Relaxed crystal structures

Na2Te2O7 (Imma), relaxed in r2SCAN0:
{"group": "Imma", "cell": {"a": 7.17, "b": 10.026, "c": 7.409}, "sites": [["Na", "4a", 0, 0, 0], ["Na", "4c", 0.25, 0.25, 0.25], ["Te", "4b", 0, 0, 0.5], ["Te", "4d", 0.25, 0.25, 0.75], ["O", "4e", 0, 0.25, 0.8384], ["O", "8h", 0, 0.0816, 0.2825], ["O", "16j", 0.2046, 0.1207, 0.5715]]}
